Trigonal Mg2MnBr6 from first principles

Mg2MnBr6 was built from Ca2MnI6 (R-3; itself a constructed crystal) by replacing I by Br, then replacing Ca by Mg.

Method
We optimised the atoms and lattice with plane-wave r2SCAN+rVV10 in VASP, keeping the symmetry. We then ran G0W0@HSE06 (VASP) and PBEsol+SOC (VASP) on the result. For comparison we relaxed it with rev-vdW-DF2 (VASP).

Computing times, on virtual CPUs of a shared Intel Xeon server
Method | k-points | One run
r2SCAN+rVV10 (VASP) | 5×5×5 | not given
rev-vdW-DF2 (VASP) | 5×5×5 | not given
PBEsol+SOC (VASP) | 5×5×5 | not given
HLE17 (VASP) | 5×5×5 | not given
HSE06 (VASP) | 3×3×3 | not given
G0W0@HSE06 (VASP) | 2×2×2 | not given
evGW@r2SCAN (VASP) | 2×2×2 | not given
PBEsol+DMFT (w2dynamics) | 6×6×6 | 11 min on 8 CPUs
One run is the wall time to compute the 9-atom cell from scratch, at fixed geometry with those k-points, plus any analysis of its bands, orbitals and charges, which differs between methods. DMFT's k-points and times are for primitive cells, which can have fewer atoms, and one run covers its bands and all the iterations of its loop.

The G0W0@HSE06 gap is rough, as its basis and k-mesh aren't fully converged. The formation energy's elemental references include the Br2 molecule and antiferromagnetic fcc Mn. The spins were started parallel, and another order may lie lower.

Structure
Trigonal, R-3 (No. 148, hexagonal axes), with a = 6.631 Å, c = 18.788 Å
Mg 6c (0, 0, 0.3334)
Mn 3a (0, 0, 0)
Br 18f (0.0019, 0.3332, 0.2533)

Mg has 6 Br at 2.67 Å; Mn has 6 Br at 2.68 Å.

Properties
Method | Band gap (eV) | Formation energy (eV/atom) | Spin moment per atom (μB) | Volume per atom (Å³)
r2SCAN+rVV10 | 3.32 | −1.756 | 0.56 | 26.50
G0W0@HSE06 | 6.13 | n/a | n/a | n/a
rev-vdW-DF2 | 1.97 | −1.507 | 0.56 | 26.50
PBEsol+SOC | 2.05 | n/a | 0.56 | n/a

In r2SCAN+rVV10 the valence edge is mainly Br p and Mn d; the conduction edge is mainly Mn d. evGW@r2SCAN tends to overestimate gaps. The self-consistent evGW@r2SCAN in the program VASP gives a band gap of 6.54 eV. Dynamical mean-field theory (PBEsol+DMFT in w2dynamics; U = 6.8 eV and J = 0.76 eV on Mn d; a static U of 3 eV on Br p) describes the paramagnet at 600 K. Such results depend on U and J. The paramagnet is an insulator, but the Monte Carlo doesn't settle the size of its gap. It has unscreened d moments of up to 4.9 μB.